Relaxed structures: P6/mmm HfB2(10-11) on Fm-3m Au(111)

5 cells of HfB2(10-11) on 9 of Au(111), with [4-51-3] along [10-1]; the film is strained by −1.1% and −3.5% in the plane and +0.5% along its normal. The learned potential PET-MAD placed the film on the substrate, for up to three pairs of terminations. DFT then relaxed up to 6 Å on each side of the interface, with the rest of the substrate held and the rest of the film rigid, and the same atoms of each slab alone.

The interface (45 Au, 60 B and 30 Hf atoms), relaxed in r2SCAN+rVV10:
135
Lattice="8.722 0 0 -4.361 7.5535 0 0 0 38.4" pbc="T T F"
Au 0.001 1.676 7.688
Au 2.909 1.676 7.688
Au 5.816 1.676 7.688
Au -1.452 4.194 7.688
Au 1.455 4.194 7.688
Au 4.362 4.194 7.688
Au -2.906 6.712 7.688
Au 0.001 6.712 7.688
Au 2.909 6.712 7.688
Au 1.454 2.514 10.116
Au 4.361 2.514 10.116
Au 7.269 2.514 10.116
Au 0 5.032 10.116
Au 2.907 5.032 10.116
Au 5.815 5.032 10.116
Au -1.454 7.55 10.116
Au 1.454 7.55 10.116
Au 4.361 7.55 10.116
Au 1.454 0.839 12.487
Au 4.361 0.839 12.487
Au 7.268 0.839 12.487
Au 0 3.357 12.487
Au 2.907 3.357 12.487
Au 5.815 3.357 12.487
Au -1.454 5.875 12.487
Au 1.454 5.875 12.487
Au 4.361 5.875 12.487
Au -0.064 1.619 14.796
Au 2.996 1.632 14.83
Au 5.817 1.747 14.809
Au 1.563 4.212 14.791
Au -1.334 4.179 14.866
Au 4.418 4.252 14.87
Au 0.053 6.682 14.851
Au -2.885 6.76 14.855
Au 2.945 6.689 15.012
Au 1.416 2.439 16.958
Au -2.692 5.089 17.148
Au 5.728 0.238 17.169
Au 7.145 2.593 17.318
Au 4.132 2.807 17.29
Au 0.325 4.974 17.266
Au -1.356 7.497 17.315
Au 0.078 0.141 17.389
Au 3.059 5.349 17.625
B 3.993 3.824 19.434
B 1.305 5.375 19.428
B 0.489 0.861 19.471
B 6.61 2.374 19.479
B -1.26 6.917 19.476
Hf 4.333 1.419 19.716
Hf 1.706 2.967 19.674
Hf -0.948 4.467 19.712
Hf 5.199 6.001 19.719
Hf 2.585 7.512 19.73
B 2.056 0.57 20.132
B -0.545 2.073 20.133
B 5.546 3.578 20.113
B 2.917 5.065 20.076
B 0.315 6.598 20.107
B 5.239 0.013 21.533
B 2.617 1.534 21.532
B 0.008 3.041 21.532
B -2.619 4.551 21.534
B 3.488 6.054 21.51
Hf 0.356 0.631 21.917
Hf 6.466 2.144 21.906
Hf 3.846 3.652 21.894
Hf 1.228 5.164 21.893
Hf -1.387 6.678 21.903
B 4.203 1.248 22.233
B 1.588 2.765 22.232
B -1.033 4.271 22.232
B 5.073 5.78 22.229
B 2.457 7.29 22.23
B 7.37 0.692 23.694
B 4.754 2.205 23.692
B 2.138 3.717 23.692
B -0.479 5.227 23.691
B -3.098 6.736 23.694
Hf 2.494 1.313 24.042
Hf -0.123 2.824 24.043
Hf 5.982 4.333 24.042
Hf 3.365 5.842 24.039
Hf 0.749 7.354 24.042
B 0.23 0.411 24.406
B 6.335 1.922 24.406
B 3.718 3.433 24.406
B 1.102 4.944 24.406
B -1.515 6.454 24.406
B 0.783 1.37 25.842
B 6.888 2.881 25.842
B 4.272 4.392 25.842
B 1.655 5.902 25.842
B -0.962 7.413 25.842
Hf 7.237 0.466 26.192
Hf 4.621 1.977 26.192
Hf 2.004 3.487 26.192
Hf -0.612 4.998 26.192
Hf -3.229 6.509 26.192
B 2.361 1.082 26.544
B -0.256 2.592 26.544
B 5.85 4.103 26.544
B 3.233 5.614 26.544
B 0.617 7.125 26.544
B 5.528 0.525 28.002
B 2.911 2.035 28.002
B 0.294 3.546 28.002
B -2.322 5.057 28.002
B 3.783 6.567 28.002
Hf 0.653 1.147 28.31
Hf 6.759 2.657 28.31
Hf 4.142 4.168 28.31
Hf 1.525 5.679 28.31
Hf -1.091 7.189 28.31
B 7.12 0.26 28.683
B 4.503 1.77 28.683
B 1.887 3.281 28.683
B -0.73 4.792 28.683
B -3.347 6.303 28.683
B 7.691 1.245 30.224
B 5.074 2.755 30.224
B 2.458 4.266 30.224
B -0.159 5.777 30.224
B -2.776 7.287 30.224
Hf 5.426 0.344 30.456
Hf 2.809 1.854 30.456
Hf 0.193 3.365 30.456
Hf -2.424 4.876 30.456
Hf 3.681 6.386 30.456
B 0.586 1.022 30.725
B 6.691 2.533 30.725
B 4.074 4.043 30.725
B 1.458 5.554 30.725
B -1.159 7.065 30.725

The strained slab of P6/mmm HfB2(10-11) alone (60 B and 30 Hf atoms), relaxed in r2SCAN+rVV10:
90
Lattice="8.722 0 0 -4.361 7.5535 0 0 0 25.6" pbc="T T F"
B 0.424 0.773 7.176
B 6.53 2.283 7.176
B 3.913 3.794 7.176
B 1.297 5.305 7.176
B -1.32 6.816 7.176
Hf 4.317 1.473 7.407
Hf 1.701 2.983 7.407
Hf -0.916 4.494 7.407
Hf 5.19 6.005 7.407
Hf 2.573 7.516 7.407
B 2.04 0.55 7.711
B -0.576 2.061 7.711
B 5.529 3.571 7.711
B 2.912 5.082 7.711
B 0.296 6.593 7.711
B 5.229 0.03 9.196
B 2.612 1.54 9.196
B -0.005 3.051 9.196
B -2.621 4.562 9.196
B 3.484 6.073 9.196
Hf 0.353 0.648 9.594
Hf 6.458 2.159 9.594
Hf 3.841 3.67 9.594
Hf 1.225 5.18 9.594
Hf -1.392 6.691 9.594
B 4.197 1.265 9.907
B 1.581 2.775 9.907
B -1.036 4.286 9.907
B 5.069 5.797 9.907
B 2.453 7.308 9.907
B 7.366 0.71 11.374
B 4.749 2.221 11.374
B 2.133 3.732 11.374
B -0.484 5.242 11.374
B -3.101 6.753 11.374
Hf 2.491 1.332 11.721
Hf -0.125 2.842 11.721
Hf 5.98 4.353 11.721
Hf 3.364 5.864 11.721
Hf 0.747 7.375 11.721
B 0.226 0.429 12.085
B 6.332 1.94 12.085
B 3.715 3.451 12.085
B 1.098 4.962 12.085
B -1.518 6.472 12.085
B 0.78 1.388 13.521
B 6.885 2.899 13.521
B 4.269 4.409 13.521
B 1.652 5.92 13.521
B -0.965 7.431 13.521
Hf 7.234 0.484 13.871
Hf 4.618 1.995 13.871
Hf 2.001 3.505 13.871
Hf -0.616 5.016 13.871
Hf -3.232 6.527 13.871
B 2.358 1.1 14.223
B -0.259 2.61 14.223
B 5.847 4.121 14.223
B 3.23 5.632 14.223
B 0.613 7.142 14.223
B 5.524 0.542 15.681
B 2.908 2.053 15.681
B 0.291 3.564 15.681
B -2.325 5.075 15.681
B 3.78 6.585 15.681
Hf 0.65 1.164 15.989
Hf 6.755 2.675 15.989
Hf 4.139 4.186 15.989
Hf 1.522 5.696 15.989
Hf -1.095 7.207 15.989
B 7.117 0.277 16.362
B 4.5 1.788 16.362
B 1.883 3.299 16.362
B -0.733 4.81 16.362
B -3.35 6.32 16.362
B 7.688 1.262 17.903
B 5.071 2.773 17.903
B 2.454 4.284 17.903
B -0.162 5.795 17.903
B -2.779 7.305 17.903
Hf 5.423 0.361 18.135
Hf 2.806 1.872 18.135
Hf 0.189 3.383 18.135
Hf -2.427 4.894 18.135
Hf 3.678 6.404 18.135
B 0.582 1.04 18.405
B 6.688 2.55 18.405
B 4.071 4.061 18.405
B 1.454 5.572 18.405
B -1.162 7.082 18.405
